Relaxed surfaces of AgZnGaTe3 (Cc)

Miller indices refer to the conventional cell with roughly a = 7.6 Å, b = 13.1 Å, c = 7.5 Å, beta = 109.2°. A slab's termination, or an adsorbate's site, needn't be the most stable one. Unless it was free, the lattice is the bulk crystal's, which may come from another functional.

A (010) slab (4 Ag, 4 Ga, 12 Te and 4 Zn atoms), relaxed in r2SCAN+rVV10:
24
Lattice="7.5516 0 0 -2.518 7.1413 0 0 0 25.4565" pbc="T T F"
Te 6.341 0.782 7.073
Te 1.39 4.473 7.177
Zn 1.591 6.939 7.845
Ag -0.997 3.368 7.868
Ga 7.384 0.151 9.349
Te 2.397 0.988 9.386
Ga 2.391 3.681 9.415
Te 4.91 4.598 9.617
Te 6.287 0.971 11.548
Ag 3.719 0.034 11.623
Te 1.205 4.428 11.636
Zn 6.267 3.556 11.679
Ag 7.494 0.034 13.833
Zn 2.491 3.556 13.778
Te 4.981 4.428 13.82
Te 2.511 0.971 13.909
Te 1.135 4.598 15.84
Ga 6.167 3.681 16.041
Ga 3.608 0.151 16.108
Te 6.173 0.988 16.071
Ag 2.779 3.368 17.589
Zn -2.185 6.939 17.611
Te 5.166 4.473 18.279
Te 2.566 0.782 18.384

A (101) slab (10 Ag, 10 Ga, 30 Te and 10 Zn atoms), relaxed in r2SCAN+rVV10 with the first 12 atoms held:
60
Lattice="12.3448 0 0 0 13.1271 0 0 0 23.2303" pbc="T T F"
Te 4.665 1.035 11.568
Ga 6.073 3.238 11.643
Ga 12.245 3.326 11.643
Te 10.837 5.528 11.568
Zn 0.061 7.665 11.597
Ag 6.127 7.669 11.6
Te 10.73 9.75 11.645
Te 4.558 9.941 11.645
Zn 6.234 12.025 11.597
Ag 12.299 12.022 11.6
Te 10.792 1.193 11.662
Te 4.62 5.37 11.662
Te 10.898 0.958 6.751
Te 4.726 5.605 6.751
Te 4.435 1.382 7.153
Te 10.607 5.182 7.153
Te 4.404 9.806 7.209
Te 10.577 9.885 7.209
Zn 5.766 7.72 7.817
Zn 11.939 11.971 7.817
Ga 11.757 3.027 7.92
Ga 5.584 3.536 7.92
Ag 11.824 7.54 7.869
Ag 5.651 12.151 7.869
Ag 9.581 1.148 9.179
Ag 3.408 5.415 9.179
Zn 3.12 1.061 9.379
Zn 9.293 5.503 9.379
Te 7.788 7.666 9.398
Ga 3.049 9.797 9.418
Ga 9.222 9.894 9.418
Te 1.616 12.025 9.398
Te 1.485 3.22 9.503
Te 7.658 3.343 9.503
Te 1.642 7.609 9.506
Te 7.815 12.082 9.506
Zn 9.213 1.047 13.775
Te 1.508 3.304 13.769
Te 7.68 3.259 13.769
Zn 3.041 5.516 13.775
Te 7.867 7.587 13.811
Te 1.516 7.66 13.772
Te 7.689 12.031 13.772
Te 1.694 12.103 13.811
Ga 3.003 9.845 13.851
Ga 9.175 9.845 13.851
Ag 3.553 1.108 14.124
Ag 9.726 5.456 14.124
Zn 5.759 7.677 15.223
Zn 11.931 12.013 15.223
Ga 5.634 3.211 15.4
Ga 11.806 3.352 15.4
Ag 11.723 7.55 15.492
Ag 5.551 12.14 15.492
Te 10.688 1.082 15.973
Te 4.516 5.481 15.973
Te 4.397 9.698 16.026
Te 10.569 9.993 16.026
Te 4.628 1.295 16.64
Te 10.8 5.268 16.64

A (13-3) slab (10 Ag, 10 Ga, 30 Te and 10 Zn atoms), relaxed in r2SCAN+rVV10 with the first 12 atoms held:
60
Lattice="13.1184 0 0 -4.3763 12.3662 0 0 0 23.2768" pbc="T T F"
Ga 2.798 3.841 11.569
Ag 11.512 3.91 11.613
Te 4.902 5.334 11.614
Te 9.217 5.429 11.619
Ag -1.62 10.077 11.602
Ga 7.213 10.086 11.612
Te 4.938 11.532 11.564
Zn 7.053 3.899 11.677
Te 0.662 5.484 11.659
Zn 2.686 10.093 11.685
Te -3.845 11.695 11.678
Te 0.627 11.658 11.713
Te 4.964 5.253 6.883
Te 0.527 11.505 6.891
Te 9.132 5.701 7.13
Te 4.733 11.83 7.136
Te 0.715 5.668 7.182
Te -3.585 11.769 7.171
Ag 11.453 4.462 7.823
Ag 7.123 10.672 7.798
Zn 2.789 4.3 7.879
Ga 7.128 4.327 7.865
Ga -1.544 10.428 7.892
Zn 2.649 10.509 7.902
Ag 4.996 6.76 9.222
Ag 4.907 0.602 9.258
Zn 0.448 0.711 9.424
Ga 9.384 0.756 9.353
Te 11.482 2.261 9.392
Ga 0.693 6.97 9.406
Te -1.614 8.356 9.437
Te 2.654 2.28 9.475
Te 7.153 2.315 9.525
Zn 9.156 6.941 9.451
Te 2.794 8.536 9.546
Te 7.127 8.555 9.503
Ga 9.318 7.043 13.715
Ga 4.951 0.877 13.778
Te 11.448 2.215 13.821
Te 2.707 2.31 13.768
Te 7.126 2.36 13.804
Te -1.623 8.429 13.779
Te 2.786 8.483 13.816
Te 7.07 8.516 13.77
Zn 0.545 6.996 13.93
Zn 0.518 0.726 13.986
Ag 9.22 0.495 14.058
Ag 4.894 6.483 14.15
Ga 11.549 4.322 15.213
Ag -1.677 10.583 15.418
Ga 2.811 10.556 15.353
Zn 6.915 4.345 15.455
Ag 3.006 4.445 15.483
Zn 7.184 10.506 15.467
Te 9.3 5.515 15.883
Te 0.681 11.878 16.03
Te 0.507 5.511 16.077
Te -3.921 11.845 16.245
Te 4.936 11.435 16.425
Te 5.136 5.559 16.702

A (33-1) slab (10 Ag, 10 Ga, 30 Te and 10 Zn atoms), relaxed in r2SCAN+rVV10 with the first 12 atoms held:
60
Lattice="7.5773 0 0 -0.0194 21.3654 0 0 0 23.3363" pbc="T T F"
Te 5.948 4.464 11.573
Ga 6.001 7.153 11.579
Te 0.869 7.976 11.606
Ga 6.067 17.836 11.623
Te 3.391 0.904 11.705
Zn 3.444 3.537 11.742
Ag 0.94 10.718 11.655
Te 3.564 11.537 11.705
Ag 3.482 14.279 11.666
Te 6.103 15.147 11.668
Zn 0.889 21.341 11.734
Te 0.951 18.709 11.764
Te 3.412 0.601 6.754
Te 0.805 18.759 6.855
Te 6.298 4.15 7.1
Te 1.198 8.079 7.202
Te 3.572 11.549 7.315
Te 6.031 15.102 7.284
Ag 6.48 6.741 7.832
Ga 1.264 21.132 7.765
Ag 3.93 3.009 7.879
Zn 6.336 17.665 7.91
Ga 1.344 10.463 8.017
Zn 3.78 14.018 8.056
Ag 4.523 0.25 9.247
Ag 2.031 18.12 9.245
Ga 7.345 3.614 9.346
Te 7.142 11.657 9.448
Ga 7.324 14.332 9.418
Te 7.295 0.891 9.535
Te 2.26 4.42 9.54
Zn 2.107 7.052 9.484
Te 4.65 7.952 9.482
Te 2.139 15.302 9.481
Zn 4.65 10.553 9.555
Te 4.755 18.752 9.564
Te 7.218 0.901 13.796
Te 4.742 7.95 13.808
Ga 4.834 10.595 13.766
Te 4.67 18.669 13.762
Ga 4.771 21.352 13.764
Te 2.276 4.46 13.903
Te 7.223 11.648 13.867
Te 2.07 15.235 13.865
Ag 7.116 3.663 14.016
Zn 7.185 14.306 14.007
Ag 1.943 7.25 14.073
Zn 2.047 18.011 14.139
Ga 3.76 13.965 15.27
Ga 4.053 3.337 15.368
Zn 1.173 10.27 15.395
Zn 6.435 6.931 15.528
Ag 6.509 17.708 15.534
Ag 1.305 20.984 15.506
Te 3.502 11.424 15.926
Te 3.782 0.847 16.042
Te 5.889 15.028 16.134
Te 6.042 4.545 16.428
Te 0.931 8.035 16.519
Te 1.303 18.482 16.506

A (010) slab (6 Ag, 6 Ga, 18 Te and 6 Zn atoms), relaxed in r2SCAN+rVV10 with the first 12 atoms held:
36
Lattice="7.5516 0 0 -2.518 7.1413 0 0 0 32.0201" pbc="T T F"
Ag 7.529 0.003 13.833
Zn 2.58 3.51 13.83
Te 5.059 4.393 13.764
Te 2.559 0.925 13.921
Te 1.24 4.517 15.915
Ga 6.251 3.64 15.966
Ga 3.734 0.069 16.054
Te 6.275 0.947 16.105
Te 5.076 4.496 18.099
Ag 2.494 3.573 18.187
Zn -2.455 7.08 18.19
Te 2.542 0.823 18.257
Te 6.403 0.735 7.059
Te 1.458 4.433 7.196
Ag -0.927 3.316 7.853
Zn 1.653 6.903 7.85
Ga 7.447 0.111 9.338
Te 2.458 0.948 9.393
Ga 2.457 3.643 9.436
Te 4.98 4.557 9.591
Te 6.34 0.929 11.533
Zn -1.203 3.511 11.634
Ag 1.251 7.129 11.635
Te 1.284 4.379 11.669
Te 6.319 0.808 20.351
Ag 6.285 3.558 20.385
Zn 1.314 7.082 20.386
Te 1.305 4.5 20.487
Te 2.463 0.987 22.429
Ga 7.492 0.072 22.584
Te 4.975 4.519 22.627
Ga 2.412 3.682 22.682
Zn -0.864 3.332 24.17
Ag 1.59 6.886 24.167
Te 6.493 0.862 24.824
Te 1.369 4.306 24.961

A (101) slab (16 Ag, 16 Ga, 48 Te and 16 Zn atoms), relaxed in r2SCAN+rVV10 with the first 28 atoms held:
96
Lattice="12.3448 0 0 0 13.1271 0 0 0 29.783" pbc="T T F"
Te 10.792 1.193 11.662
Te 4.62 5.37 11.662
Ag 3.034 1.105 13.784
Zn 9.313 1.102 13.782
Te 7.638 3.186 13.829
Te 1.466 3.377 13.829
Zn 3.141 5.462 13.782
Ag 9.207 5.459 13.784
Te 1.573 7.599 13.753
Te 7.7 7.757 13.846
Ga 2.98 9.801 13.827
Ga 9.153 9.889 13.827
Te 1.527 11.934 13.846
Te 7.745 12.092 13.753
Te 10.825 1.035 15.937
Te 4.652 5.528 15.937
Te 4.607 1.193 16.03
Ga 12.233 3.238 16.011
Ga 6.06 3.326 16.011
Te 10.779 5.37 16.03
Zn 6.221 7.665 15.966
Ag 12.287 7.669 15.968
Te 4.545 9.75 16.013
Te 10.718 9.941 16.013
Zn 0.049 12.025 15.966
Ag 6.114 12.022 15.968
Te 7.732 7.599 18.121
Te 1.56 12.092 18.121
Te 10.912 0.965 6.774
Te 4.74 5.599 6.774
Te 4.439 1.402 7.11
Te 10.611 5.162 7.11
Te 4.421 9.82 7.228
Te 10.593 9.871 7.228
Zn 5.764 7.722 7.838
Zn 11.936 11.969 7.838
Ga 11.772 3.036 7.944
Ga 5.6 3.527 7.944
Ag 11.825 7.505 7.855
Ag 5.652 12.186 7.855
Ag 9.566 1.17 9.183
Ag 3.394 5.394 9.183
Zn 3.142 1.078 9.341
Zn 9.315 5.486 9.341
Te 7.786 7.641 9.414
Ga 3.04 9.827 9.419
Ga 9.212 9.864 9.419
Te 1.613 12.05 9.414
Te 1.664 7.616 9.474
Te 7.837 12.074 9.474
Te 1.479 3.225 9.559
Te 7.651 3.339 9.559
Te 4.633 1.03 11.539
Te 10.806 5.534 11.539
Zn 0.104 7.631 11.556
Ag 6.109 7.696 11.606
Te 10.729 9.718 11.649
Te 4.557 9.972 11.649
Ag 12.281 11.995 11.606
Zn 6.277 12.059 11.556
Ga 6.058 3.214 11.712
Ga 12.23 3.35 11.712
Zn 3.11 1.14 18.137
Zn 9.282 5.424 18.137
Ga 9.123 9.828 18.132
Ga 2.95 9.863 18.132
Te 1.461 3.24 18.175
Te 7.633 3.323 18.175
Te 1.482 7.739 18.232
Te 7.654 11.951 18.232
Ag 9.281 1.067 18.268
Ag 3.108 5.497 18.268
Te 4.582 1.08 20.302
Te 10.755 5.484 20.302
Zn 12.288 7.632 20.348
Te 10.74 9.837 20.269
Te 4.568 9.854 20.269
Zn 6.116 12.059 20.348
Te 11.001 1.022 20.422
Ga 6.079 3.249 20.398
Ga 12.251 3.314 20.398
Te 4.829 5.542 20.422
Ag 6.657 7.708 20.685
Ag 0.485 11.983 20.685
Zn 8.846 1.086 21.768
Zn 2.674 5.477 21.768
Ga 8.71 9.781 21.923
Ga 2.537 9.909 21.923
Ag 2.454 0.989 22.039
Ag 8.627 5.575 22.039
Te 1.422 7.652 22.544
Te 7.594 12.039 22.544
Te 7.496 3.118 22.555
Te 1.323 3.446 22.555
Te 7.739 7.867 23.198
Te 1.567 11.824 23.198
